Relaxed structures from a DFT study of Si on Al's site at the threading edge (a-type) dislocation in AlN (P63mc)

They can include metastable forms and reference structures, such as a clean host or a free molecule. Learned potentials proposed many of the starting structures, and made any amorphous part.

The defect in the dipole's cell (Al339N340Si, charge +1), relaxed in r2SCAN:
680
Lattice="26.4386 0 -0.0002 1.6211 26.9622 -0.0001 0 0 9.9566" pbc="T T T"
Al 18.102 19.345 0.005
Al 26.269 19.323 0.003
Al 20.347 21.902 0.035
Al 23.97 21.872 0.025
N 8.98 9.06 1.818
N 22.189 16.245 1.821
N 20.909 19.12 1.828
N 23.474 19.104 1.824
N 18.921 0.204 1.901
N 22.187 0.177 1.9
N 15.627 0.34 1.901
N 25.478 0.261 1.899
N 2.366 0.421 1.897
N 12.302 0.537 1.901
N 5.696 0.587 1.899
N 8.998 0.648 1.901
N 20.569 2.832 1.894
N 23.807 2.845 1.894
N 0.639 2.94 1.895
N 17.326 2.903 1.896
N 3.957 3.103 1.897
N 14.037 3.058 1.898
N 7.324 3.301 1.901
N 10.682 3.277 1.901
N 19.008 5.523 1.891
N 22.189 5.489 1.89
N 25.379 5.534 1.891
N 15.805 5.635 1.896
N 2.165 5.656 1.896
N 12.53 5.84 1.904
N 5.463 5.87 1.904
N 8.984 6.244 1.929
N 20.659 8.194 1.881
N 23.724 8.195 1.881
N 17.615 8.287 1.882
N 26.776 8.292 1.881
N 3.333 8.478 1.878
N 14.626 8.463 1.879
N 11.751 8.735 1.855
N 6.203 8.764 1.853
N 22.191 10.891 1.873
N 19.21 10.96 1.875
N 25.174 10.958 1.874
N 1.679 11.144 1.876
N 16.27 11.142 1.877
N 4.583 11.389 1.869
N 13.368 11.375 1.871
N 7.482 11.628 1.855
N 10.477 11.621 1.855
N 20.717 13.618 1.868
N 23.663 13.612 1.867
N 17.807 13.818 1.876
N 26.576 13.809 1.874
N 3.048 14.046 1.875
N 14.898 14.045 1.876
N 5.98 14.248 1.869
N 11.972 14.245 1.87
N 8.978 14.316 1.867
N 19.331 16.473 1.876
N 25.049 16.454 1.873
N 1.506 16.708 1.877
N 16.434 16.719 1.879
N 4.456 16.894 1.876
N 13.489 16.898 1.877
N 7.462 16.99 1.875
N 10.488 16.992 1.875
N 18.076 19.375 1.884
N 26.295 19.353 1.881
N 2.832 19.523 1.882
N 15.104 19.541 1.884
N 5.888 19.635 1.882
N 12.058 19.646 1.883
N 8.975 19.678 1.882
N 20.405 21.847 1.92
N 23.926 21.826 1.917
N 27.318 22.047 1.903
N 17.034 22.087 1.904
N 4.152 22.21 1.894
N 13.782 22.245 1.896
N 7.374 22.305 1.891
N 10.576 22.319 1.892
N 22.169 24.466 1.908
N 25.491 24.536 1.906
N 18.849 24.582 1.907
N 2.396 24.715 1.899
N 15.518 24.788 1.901
N 5.704 24.873 1.896
N 12.235 24.927 1.898
N 8.977 24.956 1.896
Al 22.188 17.963 2.445
Al 22.191 20.662 2.362
Al 18.934 2.015 2.475
Al 22.189 1.987 2.475
Al 15.654 2.149 2.475
Al 25.459 2.064 2.475
Al 2.329 2.217 2.475
Al 12.328 2.348 2.475
Al 5.668 2.394 2.475
Al 8.998 2.466 2.475
Al 20.59 4.632 2.475
Al 23.793 4.644 2.475
Al 0.579 4.735 2.476
Al 17.382 4.703 2.476
Al 3.854 4.893 2.478
Al 14.131 4.856 2.478
Al 7.223 5.098 2.496
Al 10.789 5.071 2.501
Al 19.105 7.319 2.478
Al 22.191 7.284 2.478
Al 25.282 7.329 2.478
Al 1.908 7.447 2.48
Al 16.05 7.43 2.481
Al 4.902 7.636 2.482
Al 13.061 7.612 2.482
Al 7.717 7.941 2.49
Al 10.228 7.917 2.487
Al 20.681 9.981 2.477
Al 23.702 9.982 2.477
Al 17.684 10.08 2.478
Al 26.703 10.084 2.477
Al 3.216 10.275 2.475
Al 14.737 10.263 2.476
Al 6.113 10.537 2.471
Al 11.838 10.516 2.471
Al 8.978 10.76 2.469
Al 19.207 12.738 2.477
Al 22.189 12.662 2.475
Al 25.174 12.735 2.476
Al 1.666 12.937 2.474
Al 16.281 12.938 2.475
Al 4.577 13.175 2.473
Al 13.372 13.165 2.473
Al 7.495 13.378 2.474
Al 10.458 13.373 2.474
Al 20.704 15.375 2.473
Al 23.671 15.368 2.472
Al 17.805 15.606 2.476
Al 26.576 15.594 2.475
Al 3.041 15.837 2.475
Al 14.903 15.838 2.476
Al 5.985 16.022 2.475
Al 11.963 16.02 2.476
Al 8.976 16.086 2.475
Al 24.958 18.236 2.461
Al 19.419 18.26 2.464
Al 1.404 18.498 2.478
Al 16.531 18.513 2.48
Al 4.394 18.678 2.476
Al 13.548 18.684 2.476
Al 7.443 18.771 2.475
Al 10.507 18.773 2.475
Al 18.616 21.115 2.46
Al 25.729 21.086 2.457
Al 2.577 21.295 2.47
Al 15.348 21.318 2.472
Al 5.792 21.418 2.472
Al 12.153 21.43 2.473
Al 8.977 21.463 2.473
Al 23.843 23.638 2.471
Al 20.488 23.659 2.472
Al 27.213 23.835 2.474
Al 17.13 23.881 2.474
Al 4.089 23.998 2.474
Al 13.841 24.038 2.475
Al 7.358 24.096 2.474
Al 10.596 24.111 2.474
Al 22.17 26.294 2.473
Al 18.871 26.4 2.474
Al 25.469 26.35 2.474
Al 2.359 26.511 2.475
Al 15.547 26.593 2.474
Al 5.683 26.671 2.474
Al 12.249 26.732 2.474
Al 8.977 26.758 2.474
N 7.687 7.846 4.341
N 10.261 7.829 4.341
N 8.977 10.73 4.327
N 22.186 17.905 4.299
N 24.956 18.207 4.345
N 18.934 2.03 4.386
N 22.19 2.003 4.385
N 25.46 2.086 4.385
N 2.329 2.245 4.386
N 15.652 2.17 4.388
N 5.672 2.421 4.39
N 12.323 2.373 4.391
N 8.998 2.489 4.391
N 20.592 4.643 4.379
N 17.386 4.715 4.382
N 23.791 4.657 4.379
N 0.574 4.752 4.38
N 3.847 4.914 4.385
N 14.136 4.873 4.386
N 7.234 5.127 4.393
N 10.77 5.105 4.393
N 19.111 7.318 4.371
N 22.191 7.286 4.371
N 25.277 7.329 4.37
N 1.892 7.44 4.368
N 16.066 7.42 4.369
N 4.868 7.61 4.361
N 13.093 7.586 4.363
N 20.679 9.975 4.365
N 23.703 9.976 4.365
N 17.68 10.067 4.366
N 26.707 10.072 4.365
N 14.734 10.243 4.365
N 3.219 10.256 4.364
N 6.117 10.508 4.352
N 11.835 10.488 4.354
N 19.198 12.724 4.362
N 22.188 12.652 4.36
N 25.182 12.721 4.361
N 1.677 12.919 4.364
N 16.27 12.918 4.365
N 13.36 13.144 4.362
N 4.588 13.155 4.361
N 7.502 13.359 4.351
N 10.451 13.353 4.351
N 23.675 15.346 4.355
N 20.698 15.353 4.356
N 17.8 15.588 4.363
N 26.582 15.576 4.36
N 3.047 15.82 4.366
N 14.897 15.82 4.367
N 5.99 16.01 4.362
N 11.958 16.007 4.363
N 8.975 16.076 4.361
N 19.422 18.233 4.35
N 1.391 18.485 4.373
N 16.545 18.498 4.375
N 4.387 18.672 4.372
N 13.555 18.677 4.373
N 7.441 18.77 4.371
N 10.509 18.771 4.371
N 22.19 20.682 4.437
N 18.64 21.12 4.403
N 25.701 21.091 4.402
N 2.56 21.306 4.389
N 15.365 21.325 4.39
N 5.786 21.429 4.382
N 12.16 21.439 4.382
N 8.977 21.473 4.38
N 20.487 23.676 4.4
N 23.842 23.653 4.398
N 17.133 23.9 4.392
N 27.208 23.857 4.391
N 4.087 24.021 4.387
N 7.358 24.116 4.384
N 10.598 24.129 4.384
N 13.843 24.056 4.387
N 22.169 26.306 4.393
N 18.869 26.418 4.392
N 25.469 26.37 4.39
N 2.359 26.539 4.387
N 15.544 26.617 4.39
N 5.685 26.698 4.387
N 8.979 26.782 4.387
N 12.248 26.754 4.388
Al 12.54 5.847 4.939
Al 5.448 5.878 4.937
Al 8.978 6.301 4.86
Al 8.979 9 4.939
Al 18.918 0.231 4.964
Al 22.19 0.204 4.964
Al 25.485 0.293 4.963
Al 15.618 0.37 4.963
Al 2.371 0.454 4.963
Al 5.698 0.614 4.961
Al 12.295 0.564 4.962
Al 8.996 0.671 4.96
Al 17.324 2.925 4.962
Al 20.57 2.852 4.962
Al 23.81 2.868 4.962
Al 0.641 2.966 4.961
Al 3.957 3.13 4.958
Al 14.034 3.083 4.959
Al 7.323 3.327 4.952
Al 10.679 3.306 4.952
Al 19.012 5.532 4.96
Al 22.19 5.5 4.961
Al 25.376 5.545 4.959
Al 15.814 5.644 4.956
Al 2.156 5.667 4.955
Al 20.659 8.189 4.964
Al 23.724 8.191 4.963
Al 17.616 8.277 4.964
Al 26.774 8.284 4.963
Al 14.631 8.445 4.963
Al 3.327 8.461 4.963
Al 6.208 8.726 4.953
Al 11.747 8.699 4.954
Al 19.202 10.942 4.966
Al 22.19 10.876 4.966
Al 25.182 10.941 4.965
Al 1.691 11.123 4.963
Al 16.258 11.119 4.964
Al 13.354 11.349 4.961
Al 4.597 11.363 4.961
Al 7.493 11.597 4.958
Al 10.464 11.59 4.958
Al 20.708 13.591 4.965
Al 23.67 13.586 4.965
Al 17.789 13.792 4.964
Al 26.594 13.784 4.964
Al 3.066 14.021 4.963
Al 14.88 14.019 4.964
Al 5.994 14.227 4.963
Al 11.957 14.223 4.963
Al 8.977 14.299 4.961
Al 22.188 16.218 4.955
Al 19.32 16.444 4.959
Al 25.06 16.425 4.958
Al 1.517 16.684 4.968
Al 16.423 16.694 4.968
Al 4.465 16.877 4.967
Al 13.48 16.881 4.968
Al 7.465 16.98 4.966
Al 10.485 16.981 4.966
Al 20.942 19.044 4.966
Al 23.446 19.024 4.967
Al 18.101 19.349 4.973
Al 26.269 19.327 4.97
Al 2.822 19.515 4.972
Al 15.113 19.531 4.973
Al 5.885 19.634 4.969
Al 12.06 19.643 4.969
Al 8.975 19.679 4.967
Al 20.362 21.894 4.991
Al 23.958 21.865 4.985
Al 17.027 22.109 4.974
Al 27.322 22.072 4.973
Al 4.153 22.229 4.968
Al 7.375 22.32 4.966
Al 10.576 22.332 4.966
Al 13.781 22.26 4.968
Al 22.169 24.496 4.97
Al 18.834 24.616 4.968
Al 25.503 24.57 4.967
Al 2.403 24.748 4.967
Al 15.51 24.815 4.967
Al 5.709 24.9 4.965
Al 12.231 24.949 4.965
Al 8.978 24.977 4.964
N 11.751 8.735 6.834
N 6.203 8.764 6.832
N 8.98 9.06 6.797
N 4.582 11.389 6.848
N 13.368 11.375 6.849
N 7.482 11.628 6.833
N 10.477 11.621 6.834
N 20.726 13.636 6.844
N 23.653 13.63 6.843
N 5.979 14.249 6.847
N 11.973 14.245 6.848
N 8.978 14.316 6.845
N 25.055 16.444 6.839
N 19.325 16.464 6.842
N 18.922 0.2 6.879
N 22.186 0.174 6.878
N 15.628 0.337 6.879
N 25.477 0.258 6.877
N 2.366 0.42 6.876
N 12.302 0.536 6.879
N 5.696 0.587 6.877
N 8.998 0.648 6.879
N 20.569 2.831 6.873
N 23.807 2.844 6.873
N 0.638 2.939 6.874
N 17.326 2.902 6.875
N 3.957 3.102 6.875
N 14.037 3.057 6.877
N 7.324 3.301 6.879
N 10.682 3.277 6.879
N 19.008 5.524 6.87
N 22.189 5.49 6.868
N 25.379 5.534 6.869
N 15.805 5.635 6.874
N 2.165 5.656 6.874
N 12.53 5.84 6.882
N 5.463 5.87 6.882
N 8.984 6.244 6.908
N 20.659 8.196 6.86
N 23.724 8.197 6.86
N 17.616 8.289 6.86
N 26.775 8.294 6.86
N 3.333 8.478 6.856
N 14.626 8.463 6.857
N 22.191 10.896 6.852
N 19.213 10.965 6.853
N 25.17 10.963 6.852
N 1.679 11.143 6.854
N 16.271 11.142 6.855
N 17.807 13.816 6.853
N 26.576 13.807 6.851
N 3.046 14.046 6.853
N 14.9 14.045 6.854
N 22.188 16.341 6.855
N 1.505 16.709 6.856
N 16.436 16.72 6.858
N 4.456 16.894 6.854
N 13.49 16.899 6.855
N 7.462 16.99 6.853
N 10.489 16.992 6.853
N 20.944 19.026 6.861
N 23.443 19.006 6.857
N 26.276 19.349 6.853
N 18.096 19.371 6.857
N 2.828 19.524 6.86
N 15.109 19.542 6.861
N 5.886 19.635 6.861
N 12.059 19.646 6.861
N 8.975 19.678 6.86
N 20.425 21.814 6.891
N 23.912 21.796 6.89
N 27.317 22.044 6.88
N 17.036 22.084 6.882
N 4.152 22.21 6.872
N 13.783 22.245 6.874
N 7.374 22.305 6.87
N 10.576 22.318 6.87
N 22.169 24.457 6.887
N 25.489 24.527 6.883
N 18.852 24.572 6.885
N 2.396 24.714 6.877
N 15.519 24.786 6.879
N 5.704 24.873 6.875
N 12.235 24.927 6.876
N 8.977 24.956 6.874
Al 6.113 10.537 7.449
Al 11.838 10.516 7.449
Al 8.978 10.76 7.447
Si 22.19 17.989 7.426
Al 22.176 20.73 7.376
Al 18.61 21.113 7.443
Al 25.737 21.085 7.44
Al 2.579 21.296 7.449
Al 20.49 23.648 7.446
Al 23.844 23.627 7.445
Al 18.935 2.013 7.453
Al 22.189 1.985 7.453
Al 15.655 2.147 7.453
Al 25.459 2.063 7.453
Al 2.328 2.217 7.454
Al 12.328 2.348 7.454
Al 5.668 2.394 7.453
Al 8.998 2.466 7.453
Al 20.59 4.631 7.454
Al 23.792 4.643 7.454
Al 0.578 4.735 7.455
Al 17.382 4.703 7.454
Al 3.853 4.893 7.457
Al 14.131 4.855 7.456
Al 7.223 5.098 7.474
Al 10.79 5.071 7.479
Al 19.105 7.32 7.457
Al 22.191 7.285 7.456
Al 25.282 7.329 7.457
Al 1.908 7.448 7.459
Al 16.051 7.431 7.459
Al 4.901 7.636 7.46
Al 13.061 7.612 7.46
Al 7.717 7.941 7.468
Al 10.228 7.917 7.465
Al 20.682 9.983 7.456
Al 23.701 9.984 7.456
Al 17.686 10.082 7.456
Al 26.701 10.086 7.455
Al 3.215 10.275 7.454
Al 14.738 10.263 7.454
Al 19.212 12.744 7.454
Al 22.189 12.667 7.456
Al 25.169 12.741 7.453
Al 1.666 12.935 7.453
Al 16.282 12.936 7.453
Al 4.576 13.175 7.451
Al 13.373 13.165 7.451
Al 7.495 13.378 7.453
Al 10.459 13.373 7.453
Al 20.69 15.384 7.46
Al 23.683 15.377 7.459
Al 17.801 15.601 7.454
Al 26.58 15.588 7.453
Al 3.041 15.837 7.453
Al 14.903 15.839 7.454
Al 5.985 16.022 7.454
Al 11.963 16.021 7.454
Al 8.976 16.087 7.454
Al 19.395 18.226 7.461
Al 24.984 18.201 7.459
Al 1.401 18.501 7.454
Al 16.535 18.515 7.455
Al 4.392 18.678 7.454
Al 13.55 18.684 7.455
Al 7.442 18.771 7.453
Al 10.507 18.773 7.453
Al 15.347 21.319 7.451
Al 5.793 21.418 7.451
Al 12.153 21.43 7.452
Al 8.977 21.463 7.451
Al 27.214 23.833 7.452
Al 17.13 23.879 7.453
Al 4.09 23.997 7.452
Al 13.84 24.038 7.453
Al 7.358 24.096 7.452
Al 10.596 24.111 7.452
Al 22.17 26.289 7.452
Al 25.467 26.346 7.452
Al 18.873 26.395 7.452
Al 2.358 26.51 7.453
Al 15.547 26.592 7.453
Al 5.683 26.671 7.452
Al 12.249 26.732 7.452
Al 8.977 26.758 7.452
N 22.187 17.911 9.176
N 19.111 7.318 9.349
N 22.191 7.286 9.349
N 25.276 7.329 9.348
N 1.892 7.44 9.346
N 16.066 7.42 9.347
N 4.868 7.61 9.339
N 13.093 7.586 9.341
N 7.687 7.846 9.319
N 10.261 7.829 9.319
N 20.679 9.975 9.343
N 23.702 9.977 9.343
N 17.68 10.067 9.344
N 26.706 10.073 9.343
N 14.734 10.243 9.343
N 3.219 10.256 9.342
N 6.117 10.508 9.33
N 11.835 10.488 9.332
N 8.977 10.73 9.305
N 19.199 12.725 9.338
N 22.188 12.655 9.338
N 25.181 12.722 9.337
N 1.677 12.918 9.342
N 16.27 12.918 9.343
N 13.361 13.144 9.34
N 4.588 13.155 9.339
N 7.502 13.359 9.329
N 10.451 13.353 9.329
N 23.682 15.347 9.324
N 20.691 15.353 9.326
N 17.8 15.587 9.342
N 26.581 15.575 9.34
N 3.047 15.82 9.344
N 14.897 15.82 9.345
N 5.99 16.01 9.34
N 11.958 16.007 9.341
N 8.975 16.076 9.339
N 19.42 18.221 9.333
N 24.958 18.194 9.329
N 1.388 18.486 9.347
N 16.547 18.499 9.349
N 7.441 18.77 9.349
N 10.509 18.771 9.349
N 18.934 2.03 9.364
N 22.189 2.002 9.363
N 25.46 2.086 9.362
N 2.329 2.245 9.364
N 15.652 2.17 9.366
N 5.672 2.421 9.369
N 12.323 2.373 9.369
N 8.998 2.489 9.369
N 20.592 4.643 9.358
N 17.386 4.715 9.36
N 23.791 4.657 9.357
N 0.574 4.752 9.359
N 3.847 4.914 9.363
N 14.136 4.873 9.364
N 7.234 5.127 9.371
N 10.77 5.105 9.371
N 4.386 18.672 9.35
N 13.556 18.677 9.351
N 22.189 20.69 9.391
N 18.639 21.116 9.381
N 25.702 21.087 9.381
N 2.56 21.306 9.368
N 15.364 21.325 9.368
N 5.786 21.429 9.36
N 12.16 21.439 9.361
N 8.977 21.473 9.358
N 20.485 23.673 9.371
N 23.844 23.65 9.371
N 17.133 23.898 9.37
N 27.208 23.856 9.368
N 4.087 24.02 9.365
N 7.358 24.116 9.363
N 10.598 24.129 9.363
N 13.843 24.056 9.366
N 22.169 26.305 9.37
N 18.868 26.418 9.369
N 25.469 26.37 9.367
N 2.359 26.539 9.365
N 15.544 26.616 9.368
N 5.685 26.698 9.366
N 8.979 26.782 9.366
N 12.248 26.754 9.366
Al 8.978 6.301 9.838
Al 18.918 0.231 9.943
Al 22.19 0.204 9.942
Al 25.485 0.294 9.941
Al 15.618 0.371 9.941
Al 2.371 0.454 9.941
Al 5.698 0.614 9.939
Al 12.295 0.564 9.94
Al 8.996 0.671 9.939
Al 17.324 2.925 9.94
Al 20.57 2.852 9.941
Al 23.809 2.868 9.94
Al 0.641 2.967 9.939
Al 3.957 3.13 9.937
Al 14.034 3.083 9.937
Al 7.323 3.327 9.931
Al 10.679 3.306 9.931
Al 19.012 5.532 9.938
Al 22.19 5.5 9.939
Al 25.376 5.545 9.937
Al 15.814 5.644 9.934
Al 2.156 5.667 9.933
Al 12.54 5.847 9.917
Al 5.448 5.878 9.916
Al 20.659 8.189 9.942
Al 23.724 8.191 9.942
Al 17.616 8.278 9.942
Al 26.774 8.284 9.941
Al 14.631 8.445 9.941
Al 3.327 8.461 9.941
Al 6.208 8.726 9.932
Al 11.747 8.699 9.932
Al 8.979 9 9.917
Al 19.202 10.942 9.944
Al 22.19 10.876 9.945
Al 25.182 10.941 9.943
Al 1.691 11.122 9.942
Al 16.258 11.119 9.942
Al 13.354 11.349 9.94
Al 4.597 11.363 9.939
Al 7.493 11.597 9.937
Al 10.464 11.59 9.937
Al 20.707 13.591 9.948
Al 23.672 13.586 9.948
Al 17.789 13.791 9.944
Al 26.594 13.783 9.943
Al 3.066 14.021 9.942
Al 14.88 14.019 9.942
Al 5.994 14.227 9.941
Al 11.957 14.223 9.942
Al 8.977 14.299 9.939
Al 22.189 16.206 9.925
Al 1.517 16.684 9.945
Al 16.423 16.694 9.946
Al 4.465 16.877 9.946
Al 13.48 16.881 9.946
Al 7.465 16.98 9.944
Al 10.485 16.981 9.944
Al 23.452 19.043 9.933
Al 20.935 19.061 9.935
Al 5.885 19.634 9.947
Al 12.061 19.643 9.947
Al 8.975 19.678 9.946
Al 4.153 22.229 9.947
Al 7.375 22.32 9.945
Al 10.576 22.332 9.945
Al 13.781 22.26 9.947
Al 22.169 24.494 9.948
Al 18.834 24.617 9.947
Al 25.503 24.571 9.947
Al 2.403 24.748 9.946
Al 15.509 24.815 9.945
Al 5.709 24.9 9.944
Al 12.231 24.949 9.943
Al 8.978 24.977 9.942
Al 19.318 16.439 9.954
Al 25.061 16.42 9.953
Al 2.821 19.514 9.951
Al 15.114 19.53 9.952
Al 17.025 22.109 9.955
Al 27.323 22.072 9.954
